Relaxed surfaces of Ta3S2 (Aem2)

Miller indices refer to the conventional cell with roughly a = 7.5 Å, b = 17.3 Å, c = 5.6 Å. A slab's termination, or an adsorbate's site, needn't be the most stable one. Unless it was free, the lattice is the bulk crystal's, which may come from another functional.

A (010) slab (16 S and 24 Ta atoms), relaxed in r2SCAN:
40
Lattice="5.6453 0 0 0 7.4978 0 0 0 30.796" pbc="T T F"
S 4.196 1.162 7.382
S 1.374 6.336 7.382
Ta 0.605 0.75 8.682
S 1.299 3.084 8.701
S 4.121 4.414 8.701
Ta 3.428 6.748 8.682
Ta 3.404 2.085 9.601
Ta 0.581 5.413 9.601
Ta 0.691 2.568 11.048
Ta 3.514 4.929 11.048
Ta 4.821 0.039 11.094
Ta 1.998 7.459 11.094
Ta 3.374 2.107 12.501
Ta 0.551 5.39 12.501
S 1.282 3.116 13.354
S 4.105 4.382 13.354
Ta 0.587 0.789 13.533
Ta 3.41 6.708 13.533
S 4.117 1.291 14.685
S 1.294 6.207 14.685
S 1.294 1.291 16.111
S 4.117 6.207 16.111
Ta 3.41 0.789 17.263
Ta 0.587 6.708 17.263
S 4.105 3.116 17.442
S 1.282 4.382 17.442
Ta 0.551 2.107 18.295
Ta 3.374 5.39 18.295
Ta 1.998 0.039 19.702
Ta 3.514 2.568 19.748
Ta 0.691 4.929 19.748
Ta 4.821 7.459 19.702
Ta 0.581 2.085 21.195
Ta 3.404 5.413 21.195
Ta 3.428 0.75 22.114
S 4.121 3.084 22.095
S 1.299 4.414 22.095
Ta 0.605 6.748 22.114
S 1.374 1.162 23.414
S 4.196 6.336 23.414

A (100) slab (16 S and 24 Ta atoms), relaxed in r2SCAN:
40
Lattice="5.6453 0 0 -2.8226 8.6621 0 0 0 28.6276" pbc="T T F"
S 1.346 2.151 7.367
S 1.346 6.511 7.367
Ta 0.687 4.331 8.12
Ta 3.377 2.932 8.565
Ta 3.377 5.73 8.565
S 4.161 0.722 9.175
S -1.484 7.94 9.175
Ta 0.626 1.88 9.76
Ta 0.626 6.782 9.76
Ta -0.835 4.331 10.57
Ta 1.981 4.331 10.653
Ta 3.424 1.865 11.334
Ta 3.424 6.797 11.334
S 1.301 0.704 11.814
S 1.301 7.958 11.814
Ta 0.551 2.872 12.671
Ta 0.551 5.79 12.671
Ta 3.496 4.331 13.152
S 4.103 2.021 13.674
S -1.542 6.641 13.674
S 1.28 2.021 14.954
S 1.28 6.641 14.954
Ta 0.673 4.331 15.475
Ta 3.374 2.872 15.957
Ta 3.374 5.79 15.957
S 4.124 0.704 16.813
S -1.521 7.958 16.813
Ta 0.601 1.865 17.293
Ta 0.601 6.797 17.293
Ta -0.842 4.331 17.974
Ta 1.988 4.331 18.058
Ta 3.449 1.88 18.868
Ta -2.197 6.782 18.868
S 1.338 0.722 19.452
S 1.338 7.94 19.452
Ta 0.555 2.932 20.063
Ta 0.555 5.73 20.063
Ta 3.51 4.331 20.507
S 4.169 2.151 21.261
S -1.477 6.511 21.261

A (140) slab (24 S and 36 Ta atoms), relaxed in r2SCAN:
60
Lattice="5.6453 0 0 -2.8226 17.3176 0 0 0 29.9527" pbc="T T F"
S 1.401 5.181 7.496
S 4.16 2.844 7.757
S 4.197 7.244 8.66
Ta 3.449 4.947 8.857
Ta 0.568 3.42 9.06
Ta 0.599 6.233 9.587
Ta 3.513 2.295 10.032
S 1.288 8.22 10.777
Ta 3.39 6.921 11.052
S 1.359 11.653 11.177
Ta 1.982 4.373 11.314
Ta 4.796 4.45 11.357
S 4.106 9.342 11.409
S 4.146 0.526 11.524
Ta 0.531 1.949 11.464
S -1.466 13.666 12.327
Ta 3.403 11.369 12.517
Ta 0.679 6.628 12.58
Ta 0.561 9.752 12.68
Ta 3.435 2.446 12.993
Ta 0.578 12.652 13.252
Ta 3.369 5.473 13.61
S 1.315 1.376 13.684
Ta 3.515 8.612 13.71
Ta 0.59 3.809 13.812
S 1.272 14.633 14.442
Ta 3.375 13.332 14.729
S 1.273 5.91 14.844
S 4.118 0.679 14.903
Ta 1.983 10.78 14.954
Ta -0.84 10.857 14.999
S 4.118 3.641 15.05
S -1.549 15.728 15.109
Ta 0.553 8.305 15.224
S 4.094 7.004 15.511
Ta 0.59 0.511 16.141
Ta 0.692 13.025 16.243
S 1.315 2.944 16.269
Ta 0.546 16.164 16.342
Ta 3.4 8.985 16.701
Ta 3.435 1.874 16.96
Ta 3.384 11.885 17.273
Ta 0.58 10.268 17.436
Ta -2.144 15.01 17.373
S 1.357 7.971 17.626
S 4.146 3.794 18.428
Ta 0.531 2.37 18.488
S 1.284 12.295 18.544
Ta 1.974 17.187 18.595
Ta -0.841 17.264 18.639
S -1.464 9.984 18.776
Ta 0.567 14.716 18.9
S -1.535 13.418 19.176
Ta 3.513 2.024 19.921
Ta -2.223 15.404 20.366
Ta 0.568 0.9 20.893
Ta 0.626 16.69 21.096
S 1.374 14.394 21.293
S 4.16 1.476 22.196
S -1.421 16.456 22.457

A (110) slab (24 S and 36 Ta atoms), relaxed in r2SCAN:
60
Lattice="5.6453 0 0 0 18.877 0 0 0 29.3257" pbc="T T F"
S 1.347 10.702 7.502
S 4.229 12.751 8.659
Ta 3.402 10.407 8.897
Ta 0.696 8.927 9.025
S 1.334 6.622 9.194
Ta 0.632 11.764 9.624
Ta 3.365 7.808 9.984
S 1.379 13.744 10.809
S 4.127 2.722 10.859
Ta 3.427 12.379 10.97
Ta 4.812 9.861 11.282
S 4.148 6.039 11.448
Ta 1.98 9.897 11.361
Ta 0.621 7.313 11.511
S 1.319 4.739 11.981
Ta 0.52 2.47 12.248
Ta 3.473 0.995 12.394
Ta 0.57 12.078 12.558
S 4.122 17.571 12.613
Ta 3.436 3.913 12.959
Ta 3.422 7.941 12.976
S 4.112 13.292 13.098
Ta 0.518 18.758 13.373
Ta 3.508 10.943 13.623
Ta 0.555 9.408 13.79
S 1.301 7.074 13.874
S 1.284 13.796 14.281
Ta 0.611 4.541 14.406
S 4.134 5.815 14.465
Ta 1.951 1.966 14.627
Ta 4.774 1.996 14.699
S 1.311 17.025 14.861
Ta 3.434 18.299 14.919
S 4.107 9.044 15.045
Ta 3.378 13.432 15.536
S 4.123 15.766 15.452
Ta 0.685 11.897 15.703
Ta 3.34 4.081 15.952
S 1.29 9.548 16.228
Ta 0.6 14.899 16.35
Ta 0.613 0.05 16.366
S 1.3 5.269 16.712
Ta 3.393 10.762 16.767
Ta 0.65 2.968 16.931
Ta 3.343 1.493 17.077
S 4.141 18.101 17.345
Ta 3.444 15.527 17.815
S 1.325 16.8 17.877
Ta 4.803 12.943 17.965
Ta 1.989 12.979 18.043
Ta 0.604 10.461 18.355
S 1.304 1.241 18.467
S 4.201 9.096 18.517
Ta 0.543 15.032 19.342
Ta 3.455 11.076 19.701
S 4.157 16.218 20.131
Ta 3.519 13.913 20.3
Ta 0.579 12.433 20.429
S 1.406 10.088 20.667
S 4.17 12.138 21.824

A (122) slab (40 S and 60 Ta atoms), relaxed in r2SCAN with the first 41 atoms held:
100
Lattice="9.1103 0 0 -1.749 15.9273 0 0 0 28.7169" pbc="T T F"
Ta -0.049 8.277 11.815
Ta 3.642 11.413 12.016
Ta 2.155 0.066 12.503
Ta 4.517 1.974 12.544
S 7.14 15.432 12.564
Ta 2.688 8.577 12.654
Ta 1.747 2.942 12.803
S 5.401 4.272 12.819
Ta 0.873 10.829 12.831
Ta -0.923 13.138 12.925
S 8.015 6.275 12.991
Ta 8.082 3.841 13.11
S 5.884 12.385 13.235
Ta 1.281 5.803 13.301
Ta 7.207 10.329 13.638
S 4.526 9.811 13.687
Ta 1.813 13.438 13.765
S 2.404 15.912 13.906
S 6.759 1.996 14.103
Ta -0.049 1.218 14.342
S 3.279 6.755 14.333
Ta 3.642 4.354 14.543
Ta 0.406 8.934 15.03
S 7.14 8.373 15.091
Ta 2.768 10.842 15.071
Ta 2.688 1.518 15.181
Ta -0.002 11.81 15.33
S 3.652 13.14 15.346
Ta 0.873 3.77 15.358
Ta 8.187 6.079 15.452
S 6.266 15.143 15.518
Ta 6.333 12.709 15.636
S 5.884 5.326 15.762
Ta -0.468 14.671 15.827
S 4.526 2.752 16.213
Ta 7.207 3.27 16.164
Ta 1.813 6.379 16.292
S 2.404 8.853 16.433
S 5.01 10.865 16.63
Ta 7.313 10.086 16.868
S 1.53 15.623 16.86
S -0.043 13.573 7.153
S 5.726 2.061 7.434
S 4.466 13.683 7.598
S 0.736 4.402 7.651
Ta 3.522 1.034 7.946
Ta 2.621 9.24 7.948
S 7.668 10.41 7.983
Ta 2.103 14.207 7.979
Ta 0.77 11.477 8.118
Ta 0.9 2.089 8.249
Ta 2.968 3.948 8.418
Ta 4.372 15.916 8.58
S 8.604 0.227 8.723
Ta 0.006 8.711 8.748
Ta 3.422 11.768 8.882
S 4.974 5.028 9.089
Ta -0.06 15.315 9.375
Ta 5.351 2.708 9.785
S -0.248 6.603 9.841
Ta 2.12 7.264 10.111
Ta 4.398 9.226 10.158
S 5.426 11.427 10.183
Ta 0.846 4.346 10.349
Ta 2.621 2.005 10.378
Ta 1.726 10.074 10.388
S -1.11 13.308 10.45
Ta -1.043 10.881 10.527
Ta 2.522 15.625 10.5
S 7.663 3.535 10.652
Ta 1.32 12.938 10.731
S 6.35 0.859 11.021
Ta -0.129 1.446 11.031
Ta 3.571 4.651 11.251
S 4.218 7.099 11.289
S 6.742 9.059 11.515
S 3.369 13.781 11.87
Ta 1.861 13.136 17.113
Ta 0.447 1.832 17.518
Ta 2.693 3.813 17.571
Ta 1.028 10.396 17.716
S 7.142 1.333 17.78
Ta -0.033 4.855 17.882
Ta -0.306 7.748 17.949
Ta -0.897 12.649 17.896
Ta 6.453 14.908 17.911
S 3.696 6.055 18.017
Ta 6.399 5.786 18.058
S 6.517 8.193 18.458
Ta 5.453 12.281 18.461
Ta -0.066 15.384 18.563
S 2.861 11.84 18.865
S 2.429 1.841 19.125
Ta 7.416 3.217 19.235
Ta 1.799 6.29 19.439
S 1.22 8.644 19.595
S 4.979 14.288 19.654
Ta 0.975 3.524 20.032
S 5.864 4.675 20.149
S 1.462 5.258 21.536

A (001) slab (32 S and 48 Ta atoms), relaxed in r2SCAN with the first 30 atoms held:
80
Lattice="7.4978 0 0 0 17.3241 0 0 0 25.4984" pbc="T T F"
Ta 6.714 1.875 11.695
Ta 2.101 2.892 11.653
Ta 2.101 5.77 11.653
Ta 6.714 6.787 11.695
Ta 0.784 10.537 11.695
Ta 5.397 11.554 11.653
Ta 5.397 14.432 11.653
Ta 0.784 15.449 11.695
Ta 4.932 4.331 11.779
Ta 2.566 12.993 11.779
S 1.288 0.714 12.403
S 4.383 2.031 12.389
S 4.383 6.631 12.389
S 1.288 7.948 12.403
S 6.21 9.376 12.403
S 3.115 10.693 12.389
S 3.115 15.293 12.389
S 6.21 16.61 12.403
Ta 0.041 4.331 13.095
Ta 7.457 12.993 13.095
Ta 0.784 1.875 14.517
Ta 5.397 2.892 14.476
Ta 5.397 5.77 14.476
Ta 0.784 6.787 14.517
Ta 6.714 10.537 14.517
Ta 2.101 11.554 14.476
Ta 2.101 14.432 14.476
Ta 6.714 15.449 14.517
Ta 2.566 4.331 14.601
Ta 4.932 12.993 14.601
Ta 7.426 4.331 7.664
Ta 0.072 12.993 7.664
Ta 0.69 1.97 9.058
Ta 5.379 2.979 9.078
Ta 2.512 4.331 9.109
Ta 5.379 5.683 9.078
Ta 0.69 6.692 9.058
Ta 6.808 10.632 9.058
Ta 2.119 11.641 9.078
Ta 4.985 12.993 9.109
Ta 2.119 14.345 9.078
Ta 6.808 15.354 9.058
S 3.075 1.998 9.307
S 3.075 6.664 9.307
S 4.423 10.66 9.307
S 4.423 15.326 9.307
S 6.16 0.71 9.406
S 6.16 7.952 9.406
S 1.338 9.372 9.406
S 1.338 16.614 9.406
Ta 7.475 4.331 10.382
Ta 0.023 12.993 10.382
S 3.129 2.02 15.237
S 3.129 6.642 15.237
S 4.369 10.682 15.237
S 4.369 15.304 15.237
S 6.187 0.691 15.319
S 6.187 7.971 15.319
S 1.31 9.353 15.319
S 1.31 16.633 15.319
Ta 7.47 4.331 16.015
Ta 0.027 12.993 16.015
Ta 4.781 4.331 17.076
Ta 2.717 12.993 17.076
Ta 2.135 2.918 17.242
Ta 2.135 5.744 17.242
Ta 5.362 11.58 17.242
Ta 5.362 14.406 17.242
Ta 6.677 1.937 17.278
Ta 6.677 6.725 17.278
Ta 0.821 10.599 17.278
Ta 0.821 15.387 17.278
S 4.525 2.339 18.344
S 4.525 6.323 18.344
S 2.972 11.001 18.344
S 2.972 14.985 18.344
S 0.967 1.471 18.735
S 0.967 7.191 18.735
S 6.531 10.133 18.735
S 6.531 15.853 18.735

A (142) slab (40 S and 60 Ta atoms), relaxed in r2SCAN with the first 47 atoms held:
100
Lattice="11.799 0 0 -3.6203 13.7785 0 0 0 28.7188" pbc="T T F"
Ta 4.086 2.406 11.751
S 9.649 0.732 11.96
S 5.992 4.059 12.101
S 0.407 11.682 12.248
S 3.092 12.891 12.217
S 1.133 6.719 12.342
Ta -0.296 4.746 12.407
S -2.523 10.047 12.482
Ta 5.387 12.106 12.507
Ta 8.212 13.561 12.505
Ta 8.075 7.937 12.71
Ta 1.375 2.363 12.773
Ta 5.412 9.194 12.798
Ta 2.797 10.521 12.878
S 9.165 4.17 12.991
Ta 5.505 6.306 13.015
Ta 2.62 4.99 13.217
Ta -0.631 13.712 13.181
S 4.988 1.292 13.728
Ta 10.426 2.229 13.771
Ta 7.5 10.852 14.006
S 1.264 9.178 14.216
S -2.393 12.506 14.356
S 7.441 6.35 14.503
S -1.673 7.559 14.472
S 8.168 1.387 14.597
S 4.511 4.715 14.738
Ta 3.118 13.193 14.662
Ta 0.622 6.774 14.762
Ta 3.447 8.229 14.761
Ta 3.31 2.605 14.965
Ta 4.789 10.81 15.028
Ta 0.648 3.862 15.053
Ta 9.831 5.189 15.133
S 0.78 12.616 15.247
Ta 0.74 0.975 15.27
Ta 6.404 8.38 15.436
Ta 6.034 13.436 15.472
S 8.402 9.738 15.984
Ta 2.041 10.675 16.026
Ta 2.735 5.52 16.261
S 8.298 3.846 16.471
S 4.641 7.174 16.611
S 5.362 2.227 16.727
S 2.677 1.018 16.758
Ta -1.647 7.861 16.917
S -0.217 9.834 16.852
S 7.88 10.378 6.525
S 2.403 3.462 7.587
S 4.416 9.615 7.609
Ta 0.995 1.603 8.174
Ta 6.759 9.081 8.201
S 10.475 1.144 8.385
Ta -2.553 10.599 8.431
Ta -1.116 12.987 8.438
Ta 6.853 6.204 8.5
S 1.326 12.496 8.455
Ta 4.336 7.459 8.596
S -0.892 8.773 8.687
Ta 3.742 1.9 8.808
S 2.615 6.082 9.515
Ta 8.005 13.004 9.475
Ta 0.224 10.718 9.62
Ta 8.787 7.919 9.681
S -0.461 4.373 9.931
S 5.818 1.712 9.958
S 5.711 12.054 10.011
Ta 4.499 9.977 10.146
Ta 1.954 3.719 10.238
Ta 4.785 5.239 10.388
Ta 1.984 0.809 10.615
Ta 11.223 2.067 10.644
Ta 6.14 7.749 10.635
S 2.148 9.52 10.672
Ta 1.015 13.46 10.706
Ta 7.431 10.382 10.849
Ta -1.735 11.803 11.037
Ta 7.715 5.473 11.093
S 9.828 6.652 11.427
Ta 3.355 7.531 11.533
Ta 7.664 1.455 16.876
Ta 10.501 2.812 16.966
S 7.985 13.044 16.995
Ta 6.605 10.993 17.076
Ta 1.479 13.743 17.11
Ta 0.011 5.576 17.296
Ta 1.392 8.113 17.312
Ta 3.948 12.39 17.348
Ta 4.151 9.38 17.485
Ta 1.583 3.12 17.634
Ta 9.227 5.341 18.132
Ta 9.805 0.353 18.16
S 3.549 4.388 18.45
S 8.543 7.52 18.682
S -0.109 1.856 19.002
S 5.155 11.051 19.07
Ta 1.91 5.851 19.283
S 2.757 8.135 19.304
Ta -0.493 4.157 19.577
S 0.607 5.436 21.214

A (120) slab (16 S and 24 Ta atoms), relaxed in r2SCAN:
40
Lattice="5.6453 0 0 -2.8226 11.4564 0 0 0 28.2903" pbc="T T F"
S -1.488 6.191 7.513
S 1.396 8.493 8.008
Ta 0.567 6.324 8.93
Ta 3.444 7.837 9.222
Ta 3.509 4.947 9.496
S -1.455 10.079 9.77
Ta 0.594 8.823 10.326
S 4.146 2.797 10.351
Ta 0.532 4.167 10.742
Ta 1.979 6.513 11.37
Ta -0.852 6.57 11.434
Ta 3.381 9.005 11.933
S 1.279 10.323 12.09
Ta 3.436 4.156 12.352
S 1.316 2.925 12.67
S -1.544 11.138 13.081
Ta 0.674 8.236 13.288
S 4.12 1.89 13.608
Ta 0.593 5.188 13.561
Ta 3.371 6.828 13.901
Ta 0.549 11.158 14.39
Ta 0.593 1.342 14.729
S 4.12 4.639 14.682
Ta -2.148 9.75 15.003
S 1.279 6.848 15.209
S 1.316 3.605 15.621
Ta 3.436 2.373 15.939
S -1.543 7.663 16.201
Ta 0.558 8.981 16.358
Ta 1.979 0.017 16.921
Ta 1.97 11.416 16.856
Ta 0.532 2.363 17.548
S 4.146 3.732 17.939
Ta -2.229 9.163 17.964
S 1.367 7.907 18.52
Ta 3.509 1.582 18.795
Ta 0.621 10.149 19.068
Ta 0.567 0.205 19.36
S -1.426 9.493 20.283
S 4.157 0.339 20.778

A (101) slab (40 S and 60 Ta atoms), relaxed in r2SCAN with the first 37 atoms held:
100
Lattice="9.3854 0 0 0 17.3241 0 0 0 25.8675" pbc="T T F"
S 2.473 9.376 10.973
S 2.473 16.61 10.973
S 7.696 2.031 11.355
S 7.696 6.631 11.355
Ta 4.554 10.537 11.653
Ta 4.554 15.449 11.653
Ta 0.129 12.993 11.96
Ta 0.576 2.892 12.139
Ta 0.576 5.77 12.139
S 8.709 10.693 12.118
S 8.709 15.293 12.118
Ta 3.118 4.331 12.325
Ta 3.053 12.993 12.276
Ta 5.631 2.892 12.412
Ta 5.631 5.77 12.412
S 4.53 0.714 12.522
S 4.53 7.948 12.522
Ta 5.927 12.993 12.792
Ta 1.604 10.537 12.965
Ta 1.604 15.449 12.965
S 0.775 0.714 13.228
S 0.775 7.948 13.228
S 5.998 10.693 13.61
S 5.998 15.293 13.61
Ta 2.856 1.875 13.908
Ta 2.856 6.787 13.908
Ta 7.817 4.331 14.215
S 7.011 2.031 14.373
S 7.011 6.631 14.373
Ta 8.264 11.554 14.394
Ta 8.264 14.432 14.394
Ta 1.355 4.331 14.53
Ta 1.42 12.993 14.58
Ta 3.933 11.554 14.667
Ta 3.933 14.432 14.667
S 2.833 9.376 14.777
S 2.833 16.61 14.777
S 7.003 2.048 7.214
S 7.003 6.614 7.214
S 2.854 10.768 7.332
S 2.854 15.218 7.332
Ta 3.607 12.993 7.636
Ta 6.303 4.331 7.824
Ta 3.782 3.01 7.921
Ta 3.782 5.652 7.921
Ta 6.45 12.993 7.937
S 4.034 0.714 8.503
S 4.034 7.948 8.503
Ta 4.894 10.641 8.617
Ta 4.894 15.345 8.617
Ta 9.137 12.993 8.696
Ta 8.546 2.868 8.878
Ta 8.546 5.794 8.878
S 0.015 10.674 8.985
S 0.015 15.312 8.985
Ta 6.031 1.813 9.556
Ta 1.859 4.331 9.644
Ta 6.031 6.849 9.556
S 1.135 1.945 9.731
S 1.135 6.717 9.731
Ta 2.243 11.528 9.832
Ta 2.243 14.458 9.832
Ta 4.702 4.331 10.147
S 6.26 9.345 10.143
S 6.26 16.641 10.143
Ta 4.786 12.993 10.154
Ta 7.29 11.55 10.259
Ta 7.29 14.436 10.259
Ta 3.307 1.82 10.737
Ta 3.307 6.842 10.737
Ta 7.45 4.331 10.807
Ta 4.198 4.331 15.075
Ta 9.287 1.804 15.281
Ta 9.287 6.858 15.281
S 8.372 9.388 15.605
S 8.372 16.598 15.605
S 4.272 2.051 16.003
S 4.272 6.611 16.003
Ta 6.17 12.993 15.965
Ta 1.161 10.467 16.087
Ta 1.161 15.52 16.087
Ta 6.612 2.929 16.568
Ta 6.612 5.733 16.568
Ta 2.129 2.92 16.802
Ta 2.129 5.742 16.802
Ta 9.096 4.331 16.922
Ta 9.16 12.993 16.925
Ta 7.32 10.923 17.123
Ta 2.97 12.993 17.054
Ta 7.32 15.063 17.123
S 4.869 11.25 17.233
S 4.869 14.736 17.233
S 1.23 0.615 17.27
S 1.23 8.047 17.27
Ta 8.806 1.909 18.135
Ta 8.806 6.753 18.135
S 1.368 11.441 18.246
S 1.368 14.545 18.246
S 6.566 1.671 18.647
S 6.566 6.991 18.647
